Relaxed surfaces of SiC (P63mc)

Miller indices refer to the conventional cell with roughly a = 3.0 Å, c = 30.0 Å. A slab's termination, or an adsorbate's site, needn't be the most stable one. Unless it was free, the lattice is the bulk crystal's, which may come from another functional.

A (10-10) slab (48 C and 48 Si atoms), relaxed in r2SCAN+rVV10:
96
Lattice="3.0495 0 0 0 29.9709 0 0 0 23.4036" pbc="T T F"
C 0 19.247 6.834
C 0 24.306 6.815
C 0 29.358 6.844
Si 0 17.539 6.975
Si 0 22.594 6.963
Si 0 27.65 6.978
Si 1.525 0.109 7.509
Si 1.525 24.966 7.541
C 1.525 16.716 7.56
Si 1.525 19.917 7.56
C 1.525 21.786 7.577
C 1.525 26.835 7.595
C 1.525 1.899 7.788
C 1.525 6.824 7.839
C 1.525 11.812 7.839
Si 1.525 14.905 7.859
Si 1.525 5.097 7.995
Si 1.525 10.088 8.019
Si 0 2.474 8.544
Si 0 7.436 8.588
C 0 9.316 8.645
Si 0 12.407 8.608
C 0 14.301 8.611
C 0 4.348 8.656
C 1.525 19.352 9.401
Si 1.525 22.504 9.412
C 1.525 24.371 9.393
Si 1.525 27.534 9.414
C 1.525 29.392 9.437
Si 1.525 17.492 9.474
Si 0 0.029 10.297
C 0 16.842 10.31
Si 0 19.976 10.294
C 0 21.856 10.274
Si 0 24.991 10.269
C 0 26.87 10.286
C 0 1.894 10.414
C 0 11.874 10.446
Si 0 14.975 10.436
Si 0 5.016 10.455
C 0 6.887 10.452
Si 0 10.001 10.478
Si 1.525 2.499 11.263
C 1.525 4.38 11.334
Si 1.525 7.491 11.329
C 1.525 9.373 11.342
Si 1.525 12.485 11.334
C 1.525 14.369 11.289
Si 0 17.485 12.141
C 0 19.365 12.07
Si 0 22.476 12.075
C 0 24.359 12.062
Si 0 27.471 12.07
C 0 29.355 12.115
Si 1.525 20.001 12.948
Si 1.525 24.987 12.926
C 1.525 16.88 12.99
C 1.525 21.872 12.951
C 1.525 26.859 12.957
Si 1.525 29.961 12.967
C 1.525 1.857 13.094
Si 1.525 4.99 13.11
C 1.525 6.87 13.13
Si 1.525 10.006 13.134
C 1.525 11.885 13.118
Si 1.525 15.015 13.106
Si 0 2.507 13.929
C 0 4.367 14.002
Si 0 7.518 13.992
C 0 9.386 14.011
Si 0 12.548 13.989
C 0 14.407 13.966
C 1.525 19.334 14.748
Si 1.525 22.421 14.816
C 1.525 24.302 14.759
Si 1.525 27.393 14.795
C 1.525 29.287 14.793
Si 1.525 17.46 14.86
Si 0 20.083 15.409
Si 0 25.073 15.384
Si 0 29.891 15.545
C 0 16.884 15.616
C 0 21.81 15.564
C 0 26.797 15.564
C 0 1.73 15.843
Si 0 4.931 15.843
C 0 6.801 15.826
C 0 11.85 15.809
Si 0 9.98 15.862
Si 0 15.094 15.895
Si 1.525 2.553 16.429
Si 1.525 7.608 16.44
Si 1.525 12.665 16.426
C 1.525 4.262 16.569
C 1.525 9.32 16.589
C 1.525 14.372 16.56

A (11-20) slab (84 C and 84 Si atoms), relaxed in r2SCAN+rVV10:
168
Lattice="5.282 0 0 0 29.9709 0 0 0 22.8686" pbc="T T F"
C 0.006 1.851 6.767
C 1.775 4.304 6.832
C 0.021 6.801 6.829
C 1.772 9.301 6.832
C 0.021 11.802 6.829
C 5.276 16.836 6.767
C 3.507 19.29 6.832
C 5.261 21.786 6.829
C 3.51 24.287 6.832
C 5.261 26.787 6.829
C 1.759 14.313 6.852
C 3.523 29.299 6.852
Si 5.098 0.119 7.01
Si 1.599 2.581 7.036
Si 0.18 5.071 7.003
Si 1.612 7.573 7.01
Si 0.182 10.075 7.011
Si 1.604 12.584 7.023
Si 0.184 15.104 7.01
Si 3.683 17.566 7.036
Si 5.102 20.056 7.003
Si 3.67 22.559 7.01
Si 5.1 25.06 7.011
Si 3.678 27.569 7.023
C 2.664 1.85 8.346
Si 4.418 2.487 8.284
C 4.411 4.356 8.341
Si 2.659 4.975 8.303
C 2.666 6.85 8.341
Si 4.416 7.473 8.303
C 4.41 9.35 8.339
Si 2.661 9.974 8.304
C 2.666 11.852 8.339
Si 4.417 12.476 8.303
C 4.412 14.352 8.328
Si 2.661 14.971 8.318
C 2.618 16.836 8.346
Si 0.864 17.473 8.284
C 0.871 19.342 8.341
Si 2.623 19.96 8.303
C 2.616 21.836 8.341
Si 0.866 22.458 8.303
C 0.872 24.335 8.339
Si 2.621 24.96 8.304
C 2.616 26.837 8.339
Si 0.865 27.461 8.303
C 0.87 29.337 8.328
Si 2.621 29.956 8.318
Si 5.26 0.006 9.901
C 5.279 1.88 9.881
Si 1.769 2.499 9.903
C 1.791 4.378 9.89
Si 0.022 4.996 9.9
C 0.004 6.877 9.889
Si 1.772 7.495 9.9
C 1.79 9.376 9.889
Si 0.022 9.994 9.9
C 0.003 11.875 9.889
Si 1.771 12.493 9.902
C 1.789 14.372 9.893
Si 0.022 14.991 9.901
C 0.003 16.866 9.881
Si 3.513 17.484 9.903
C 3.491 19.363 9.89
Si 5.26 19.981 9.9
C 5.278 21.862 9.889
Si 3.51 22.48 9.9
C 3.491 24.362 9.889
Si 5.26 24.979 9.9
C 5.279 26.861 9.889
Si 3.511 27.478 9.902
C 3.493 29.358 9.893
Si 2.632 -0.003 11.434
C 2.649 1.872 11.434
Si 4.417 2.493 11.434
C 4.421 4.374 11.434
Si 2.655 4.99 11.434
C 2.654 6.872 11.434
Si 4.421 7.489 11.434
C 4.422 9.371 11.434
Si 2.655 9.987 11.434
C 2.654 11.869 11.434
Si 4.42 12.487 11.434
C 4.418 14.37 11.434
Si 2.65 14.983 11.434
C 2.633 16.857 11.434
Si 0.865 17.479 11.434
C 0.861 19.359 11.434
Si 2.627 19.976 11.434
C 2.628 21.858 11.434
Si 0.861 22.474 11.434
C 0.86 24.357 11.434
Si 2.627 24.973 11.434
C 2.627 26.854 11.434
Si 0.862 27.473 11.434
C 0.864 29.356 11.434
Si 5.26 0.006 12.968
C 5.279 1.88 12.987
Si 1.769 2.499 12.966
C 1.791 4.378 12.978
Si 0.022 4.996 12.968
C 0.004 6.877 12.979
Si 1.772 7.495 12.969
C 1.79 9.376 12.98
Si 0.022 9.994 12.969
C 0.003 11.875 12.98
Si 1.771 12.493 12.967
C 1.789 14.372 12.976
Si 0.022 14.991 12.968
C 0.003 16.866 12.987
Si 3.513 17.484 12.966
C 3.491 19.363 12.978
Si 5.26 19.981 12.968
C 5.278 21.862 12.979
Si 3.51 22.48 12.969
C 3.491 24.362 12.98
Si 5.26 24.979 12.969
C 5.279 26.861 12.98
Si 3.511 27.478 12.967
C 3.493 29.358 12.976
C 2.664 1.85 14.523
C 4.411 4.356 14.527
C 2.666 6.85 14.528
C 4.41 9.35 14.529
C 2.666 11.852 14.53
C 4.412 14.352 14.541
C 2.618 16.836 14.523
C 0.871 19.342 14.527
C 2.616 21.836 14.528
C 0.872 24.335 14.529
C 2.616 26.837 14.53
C 0.87 29.337 14.541
Si 4.418 2.487 14.585
Si 2.659 4.975 14.566
Si 4.416 7.473 14.566
Si 2.661 9.974 14.565
Si 4.417 12.476 14.566
Si 2.661 14.971 14.551
Si 0.864 17.473 14.585
Si 2.623 19.96 14.566
Si 0.866 22.458 14.566
Si 2.621 24.96 14.565
Si 0.865 27.461 14.566
Si 2.621 29.956 14.551
Si 1.599 2.581 15.832
Si 1.604 12.584 15.846
Si 3.683 17.566 15.832
Si 3.678 27.569 15.846
Si 5.098 0.119 15.858
Si 0.18 5.071 15.866
Si 1.612 7.573 15.859
Si 0.182 10.075 15.858
Si 0.184 15.104 15.858
Si 5.102 20.056 15.866
Si 3.67 22.559 15.859
Si 5.1 25.06 15.858
C 1.775 4.304 16.037
C 0.021 6.801 16.039
C 1.772 9.301 16.037
C 0.021 11.802 16.04
C 1.759 14.313 16.017
C 3.507 19.29 16.037
C 5.261 21.786 16.039
C 3.51 24.287 16.037
C 5.261 26.787 16.04
C 3.523 29.299 16.017
C 0.006 1.851 16.102
C 5.276 16.836 16.102

A (20-21) slab (96 C and 96 Si atoms), relaxed in r2SCAN+rVV10 with the first 74 atoms held:
192
Lattice="3.0495 0 0 1.5248 59.9999 0 0 0 24.5765" pbc="T T F"
Si 3.05 14.738 10.268
C 3.05 16.61 10.351
Si 3.05 19.728 10.488
Si 1.525 2.222 10.598
C 3.05 21.604 10.571
C 1.525 4.099 10.68
Si 3.05 24.721 10.708
Si 1.525 7.214 10.818
C 3.05 26.597 10.791
Si 1.525 47.212 10.818
C 1.525 9.091 10.9
Si 3.05 29.709 10.928
C 1.525 49.089 10.9
Si 1.525 12.207 11.038
C 3.05 31.581 11.01
Si 1.525 52.205 11.038
C 1.525 14.084 11.12
Si 3.05 34.699 11.147
C 1.525 54.081 11.12
C 3.05 36.575 11.23
Si 1.525 57.198 11.258
C 1.525 59.075 11.34
Si 3.05 39.692 11.367
C 3.05 41.568 11.45
Si 3.05 44.68 11.587
C 3.05 46.552 11.67
Si 3.05 49.669 11.807
Si 1.525 32.164 11.917
C 3.05 51.546 11.89
C 1.525 34.041 12
Si 3.05 54.662 12.027
Si 3.05 17.154 12.137
Si 1.525 37.156 12.137
C 3.05 56.539 12.11
C 3.05 19.031 12.22
C 1.525 39.033 12.22
Si 3.05 59.651 12.247
C 1.525 1.523 12.329
Si 3.05 22.147 12.357
C 3.05 24.023 12.439
Si 1.525 42.149 12.357
C 1.525 44.026 12.44
Si 1.525 4.64 12.467
C 1.525 6.517 12.549
Si 3.05 27.14 12.577
Si 1.525 9.633 12.687
C 3.05 29.017 12.659
C 1.525 11.51 12.769
Si 1.525 14.622 12.906
C 1.525 16.494 12.989
Si 1.525 19.611 13.126
Si 3.05 2.106 13.236
C 1.525 21.488 13.209
C 3.05 3.983 13.319
Si 1.525 24.604 13.346
C 1.525 26.481 13.429
Si 3.05 7.098 13.456
C 3.05 8.975 13.539
Si 3.05 47.096 13.456
C 3.05 48.973 13.539
Si 1.525 29.592 13.566
C 1.525 31.465 13.649
Si 3.05 12.091 13.676
Si 3.05 52.088 13.676
C 3.05 13.968 13.759
Si 1.525 34.582 13.786
C 3.05 53.965 13.759
C 1.525 36.459 13.869
Si 3.05 57.081 13.896
Si 1.525 39.575 14.006
C 3.05 58.958 13.979
C 1.525 41.452 14.089
Si 1.525 44.563 14.226
C 1.525 46.436 14.308
Si 3.05 17.465 7.047
C 3.05 19.177 6.988
C 3.05 24.195 7.209
Si 1.525 4.702 7.346
Si 3.05 22.481 7.285
C 1.525 6.444 7.357
C 3.05 29.195 7.419
C 1.525 11.629 7.544
Si 3.05 27.487 7.506
Si 1.525 9.894 7.6
C 1.525 16.619 7.598
C 1.525 0.812 7.653
Si 1.525 14.775 7.687
C 3.05 3.795 7.822
Si 1.525 19.799 7.753
Si 3.05 1.837 7.942
C 1.525 21.657 7.869
Si 1.525 24.809 7.972
Si 3.05 7.138 8.072
C 1.525 26.665 8.101
Si 1.525 29.878 8.116
C 3.05 9.05 8.153
Si 3.05 12.228 8.319
C 3.05 49.143 8.32
C 3.05 14.128 8.428
C 1.525 31.662 8.424
Si 3.05 47.429 8.358
C 3.05 54.234 8.543
Si 3.05 57.57 8.531
C 3.05 59.545 8.498
C 1.525 36.619 8.622
Si 3.05 52.507 8.611
Si 1.525 34.89 8.707
Si 1.525 39.904 8.93
C 1.525 41.637 8.852
C 1.525 46.573 8.897
Si 1.525 44.722 8.99
Si 1.525 49.768 9.081
Si 3.05 32.225 9.187
C 1.525 51.647 9.167
C 3.05 34.101 9.324
Si 1.525 54.87 9.293
Si 3.05 37.207 9.393
C 1.525 56.818 9.38
Si 1.525 17.294 9.523
C 3.05 39.091 9.512
C 1.525 19.152 9.563
Si 3.05 42.205 9.647
Si 1.525 59.802 9.629
Si 1.525 22.285 9.729
C 3.05 1.629 9.796
Si 3.05 4.715 9.819
C 1.525 24.145 9.797
C 3.05 44.098 9.757
C 3.05 6.6 9.898
Si 1.525 27.288 9.94
Si 3.05 9.739 10.044
C 1.525 29.142 10.027
C 3.05 11.619 10.12
Si 1.525 49.575 14.444
Si 3.05 32.075 14.533
C 1.525 51.45 14.531
C 3.05 33.929 14.658
Si 1.525 54.581 14.666
Si 3.05 37.064 14.766
C 1.525 56.462 14.766
Si 1.525 16.966 14.862
C 1.525 18.85 14.893
C 3.05 38.923 14.863
Si 1.525 59.53 14.862
C 3.05 1.366 14.972
Si 3.05 42.066 14.996
Si 1.525 21.954 15.094
C 1.525 23.841 15.142
C 3.05 43.921 15.073
Si 3.05 4.416 15.214
C 3.05 6.302 15.237
Si 1.525 26.95 15.281
C 1.525 28.846 15.338
Si 3.05 9.449 15.423
C 3.05 11.318 15.454
C 3.05 16.33 15.567
Si 3.05 19.584 15.574
Si 3.05 14.522 15.723
C 3.05 21.299 15.809
Si 3.05 24.598 15.793
Si 1.525 1.989 15.864
C 1.525 3.754 15.933
Si 1.525 7.061 15.897
C 3.05 26.317 16.023
C 1.525 8.77 16.121
Si 1.525 12.086 16.116
Si 3.05 29.414 16.136
Si 1.525 46.931 16.179
C 1.525 48.815 16.213
C 1.525 13.782 16.357
C 3.05 31.238 16.4
Si 1.525 51.943 16.421
Si 3.05 34.418 16.518
C 1.525 53.831 16.464
C 3.05 36.278 16.565
Si 3.05 39.426 16.739
Si 1.525 57.016 16.655
C 1.525 58.923 16.687
C 3.05 41.286 16.775
C 3.05 46.293 16.882
Si 3.05 49.559 16.887
Si 1.525 32.033 17.021
Si 3.05 44.488 17.038
C 3.05 51.273 17.121
Si 3.05 54.616 17.106
C 1.525 33.733 17.226
Si 1.525 37.047 17.219
Si 3.05 59.856 17.231
C 3.05 56.327 17.344
C 1.525 38.747 17.445
Si 1.525 42.054 17.439
C 1.525 43.748 17.674

A (20-21) slab (96 C and 96 Si atoms), relaxed in r2SCAN+rVV10 with the first 83 atoms held:
192
Lattice="3.0495 0 0 1.5248 59.9999 0 0 0 25.6757" pbc="T T F"
C 1.525 9.091 10.68
Si 3.05 29.709 10.708
C 1.525 49.089 10.68
Si 1.525 12.207 10.818
C 3.05 31.581 10.79
Si 1.525 52.205 10.818
C 1.525 14.084 10.9
Si 3.05 34.699 10.928
C 1.525 54.081 10.9
C 3.05 36.575 11.01
Si 1.525 57.198 11.038
Si 3.05 39.692 11.147
C 1.525 59.075 11.12
C 3.05 41.568 11.23
Si 3.05 44.68 11.367
C 3.05 46.552 11.45
Si 3.05 49.669 11.587
Si 1.525 32.164 11.697
C 3.05 51.546 11.67
C 1.525 34.041 11.78
Si 3.05 54.662 11.807
Si 3.05 17.154 11.917
Si 1.525 37.156 11.917
C 3.05 56.539 11.89
C 3.05 19.031 12
C 1.525 39.033 12
Si 3.05 59.651 12.027
C 1.525 1.523 12.109
Si 3.05 22.147 12.137
Si 1.525 42.149 12.137
Si 1.525 4.64 12.247
C 3.05 24.023 12.22
C 1.525 44.026 12.22
C 1.525 6.517 12.329
Si 3.05 27.14 12.357
C 3.05 29.017 12.44
Si 1.525 9.633 12.467
C 1.525 11.51 12.549
Si 1.525 14.622 12.686
C 1.525 16.494 12.769
Si 1.525 19.611 12.906
Si 3.05 2.106 13.016
C 1.525 21.488 12.989
C 3.05 3.983 13.099
Si 1.525 24.604 13.126
Si 3.05 7.098 13.236
C 1.525 26.481 13.209
Si 3.05 47.096 13.236
C 3.05 8.975 13.319
Si 1.525 29.592 13.346
C 3.05 48.973 13.319
C 1.525 31.465 13.429
Si 3.05 12.091 13.456
C 3.05 13.968 13.539
Si 3.05 52.088 13.456
C 3.05 53.965 13.539
Si 1.525 34.582 13.566
C 1.525 36.459 13.649
Si 3.05 57.081 13.676
Si 1.525 39.575 13.786
C 3.05 58.958 13.759
C 1.525 41.452 13.869
Si 1.525 44.563 14.006
C 1.525 46.436 14.088
Si 1.525 49.553 14.226
Si 3.05 32.048 14.335
C 1.525 51.43 14.308
C 3.05 33.925 14.418
Si 1.525 54.546 14.446
C 1.525 56.423 14.528
Si 1.525 17.038 14.555
C 1.525 18.915 14.638
Si 3.05 37.04 14.555
C 3.05 38.917 14.638
C 3.05 1.407 14.748
Si 1.525 59.534 14.665
Si 1.525 22.03 14.775
Si 3.05 42.033 14.775
Si 3.05 4.524 14.885
C 1.525 23.907 14.858
C 3.05 43.91 14.858
C 3.05 6.401 14.968
Si 1.525 27.023 14.995
C 3.05 24.128 6.931
Si 3.05 22.37 7.084
C 3.05 29.159 7.199
Si 3.05 27.443 7.271
C 1.525 21.671 7.677
Si 1.525 24.733 7.722
C 1.525 26.616 7.853
Si 1.525 29.844 7.893
Si 3.05 47.404 8.145
C 3.05 49.115 8.095
C 1.525 31.633 8.211
C 3.05 54.125 8.31
C 1.525 36.616 8.405
Si 3.05 52.412 8.38
Si 1.525 34.887 8.487
C 3.05 59.134 8.524
C 1.525 41.633 8.632
Si 3.05 57.426 8.606
Si 1.525 39.901 8.709
C 1.525 46.56 8.693
Si 1.525 44.719 8.788
Si 1.525 49.732 8.861
Si 3.05 32.213 8.967
C 1.525 51.588 8.966
C 3.05 34.093 9.096
Si 1.525 54.74 9.073
Si 3.05 37.205 9.175
C 1.525 56.596 9.196
Si 1.525 59.816 9.226
C 3.05 39.089 9.291
Si 1.525 17.38 9.417
Si 3.05 42.198 9.427
C 3.05 1.607 9.525
C 1.525 19.091 9.474
Si 1.525 22.228 9.462
C 3.05 44.089 9.539
C 1.525 24.122 9.558
C 3.05 6.604 9.734
Si 1.525 27.266 9.701
Si 3.05 4.868 9.812
C 1.525 29.134 9.803
C 3.05 11.636 10.013
C 3.05 16.525 9.978
Si 3.05 9.903 10.071
Si 3.05 14.699 10.116
Si 3.05 19.753 10.213
Si 1.525 2.176 10.281
C 3.05 21.603 10.339
C 1.525 4.063 10.415
Si 3.05 24.704 10.449
Si 1.525 7.191 10.508
C 3.05 26.591 10.551
Si 1.525 47.234 10.626
Si 3.05 9.536 15.136
C 1.525 28.887 15.093
C 3.05 11.423 15.233
C 3.05 16.338 15.334
Si 3.05 14.478 15.355
C 3.05 21.394 15.519
Si 1.525 2.017 15.634
Si 3.05 19.595 15.563
Si 3.05 24.644 15.55
C 1.525 3.878 15.758
C 3.05 26.384 15.761
Si 1.525 7.014 15.868
Si 3.05 29.386 15.946
C 1.525 8.888 15.993
Si 1.525 46.913 15.961
C 1.525 48.795 15.992
Si 1.525 12.032 16.139
C 3.05 31.218 16.207
Si 1.525 51.898 16.193
C 1.525 53.785 16.241
C 1.525 13.905 16.251
Si 3.05 34.405 16.283
C 3.05 36.264 16.346
Si 1.525 56.9 16.381
C 1.525 58.795 16.436
Si 3.05 39.41 16.516
C 3.05 41.269 16.555
C 3.05 46.279 16.668
Si 3.05 49.529 16.673
Si 1.525 32.021 16.814
Si 3.05 44.473 16.816
C 3.05 51.244 16.909
Si 3.05 54.545 16.892
C 1.525 33.724 16.995
Si 1.525 37.032 17.001
Si 3.05 16.796 17.086
C 3.05 56.263 17.121
C 1.525 38.732 17.223
Si 1.525 42.04 17.218
C 3.05 18.706 17.294
Si 3.05 59.354 17.252
C 1.525 1.189 17.499
C 1.525 43.733 17.455
Si 1.525 4.369 17.619
C 1.525 6.239 17.672
Si 1.525 9.394 17.875
C 1.525 11.28 17.939
C 1.525 16.379 18.007
Si 3.05 1.987 18.116
Si 1.525 14.495 18.184
Si 1.525 18.358 18.241
C 3.05 3.689 18.33
Si 3.05 7.011 18.323
C 3.05 8.714 18.575
Si 3.05 12.071 18.583
C 3.05 13.779 18.839

A (10-10) slab (72 C and 72 Si atoms), relaxed in r2SCAN+rVV10 with the first 60 atoms held:
144
Lattice="3.0495 0 0 0 29.9709 0 0 0 28.6856" pbc="T T F"
Si 1.525 2.496 11.262
C 1.525 4.374 11.262
Si 1.525 7.493 11.262
C 1.525 9.371 11.262
Si 1.525 12.491 11.262
C 1.525 14.369 11.262
Si 0 17.481 12.142
C 0 19.36 12.142
Si 0 22.478 12.142
C 0 24.357 12.142
Si 0 27.476 12.142
C 0 29.355 12.142
Si 1.525 -0.001 13.022
C 1.525 1.873 13.022
Si 1.525 4.994 13.022
C 1.525 6.873 13.022
Si 1.525 9.992 13.022
C 1.525 11.87 13.022
Si 1.525 14.985 13.022
C 1.525 16.859 13.022
Si 1.525 19.979 13.022
C 1.525 21.858 13.022
Si 1.525 24.977 13.022
C 1.525 26.856 13.022
Si 0 2.496 13.903
C 0 4.374 13.903
Si 0 7.493 13.903
C 0 9.371 13.903
Si 0 12.491 13.903
C 0 14.369 13.903
Si 1.525 17.481 14.783
C 1.525 19.36 14.783
Si 1.525 22.478 14.783
C 1.525 24.357 14.783
Si 1.525 27.476 14.783
C 1.525 29.355 14.783
Si 0 -0.001 15.663
C 0 1.873 15.663
Si 0 4.994 15.663
C 0 6.873 15.663
Si 0 9.992 15.663
C 0 11.87 15.663
Si 0 14.985 15.663
C 0 16.859 15.663
Si 0 19.979 15.663
C 0 21.858 15.663
Si 0 24.977 15.663
C 0 26.856 15.663
Si 1.525 2.496 16.544
C 1.525 4.374 16.544
Si 1.525 7.493 16.544
C 1.525 9.371 16.544
Si 1.525 12.491 16.544
C 1.525 14.369 16.544
Si 0 17.481 17.424
C 0 19.36 17.424
Si 0 22.478 17.424
C 0 24.357 17.424
Si 0 27.476 17.424
C 0 29.355 17.424
C 0 19.276 6.889
C 0 24.298 6.884
C 0 29.311 6.861
Si 0 17.567 7.01
Si 0 22.59 7.036
Si 0 27.608 7.033
Si 1.525 0.043 7.541
C 1.525 16.746 7.598
Si 1.525 19.931 7.625
Si 1.525 24.949 7.618
C 1.525 21.792 7.661
C 1.525 26.811 7.667
C 1.525 1.841 7.807
C 1.525 6.821 7.768
C 1.525 11.83 7.777
Si 1.525 14.899 7.777
Si 1.525 5.097 7.939
Si 1.525 10.103 7.94
Si 0 2.45 8.549
Si 0 7.437 8.517
Si 0 12.433 8.542
C 0 4.333 8.583
C 0 9.324 8.563
C 0 14.319 8.592
Si 1.525 17.494 9.483
C 1.525 19.353 9.464
Si 1.525 22.503 9.489
C 1.525 24.362 9.468
Si 1.525 27.518 9.481
C 1.525 29.378 9.463
Si 0 0.016 10.34
C 0 16.841 10.334
C 0 1.891 10.393
Si 0 5.014 10.391
C 0 6.892 10.373
Si 0 10.006 10.393
C 0 11.883 10.375
Si 0 14.97 10.382
Si 0 19.971 10.358
C 0 21.848 10.355
Si 0 24.982 10.352
C 0 26.859 10.36
Si 1.525 4.985 18.327
C 1.525 6.863 18.331
Si 1.525 9.996 18.334
C 1.525 11.874 18.326
Si 1.525 15.001 18.346
C 1.525 16.876 18.293
Si 1.525 20 18.295
C 1.525 21.878 18.312
Si 1.525 24.991 18.293
C 1.525 26.868 18.311
Si 1.525 29.955 18.304
C 1.525 1.856 18.352
Si 0 2.508 19.203
C 0 4.367 19.222
Si 0 7.517 19.197
C 0 9.377 19.217
Si 0 12.533 19.204
C 0 14.393 19.222
Si 1.525 17.436 20.137
C 1.525 19.318 20.102
C 1.525 24.31 20.122
Si 1.525 27.418 20.143
C 1.525 29.305 20.094
Si 1.525 22.423 20.169
Si 0 20.083 20.747
Si 0 25.089 20.746
C 0 16.827 20.879
C 0 21.806 20.918
C 0 26.815 20.909
Si 0 29.885 20.908
C 0 6.806 21.025
C 0 11.825 21.019
C 0 1.76 21.088
Si 0 4.945 21.061
Si 0 9.964 21.068
Si 0 15.029 21.144
Si 1.525 7.605 21.649
Si 1.525 2.582 21.676
Si 1.525 12.623 21.653
C 1.525 4.291 21.796
C 1.525 9.313 21.802
C 1.525 14.326 21.825
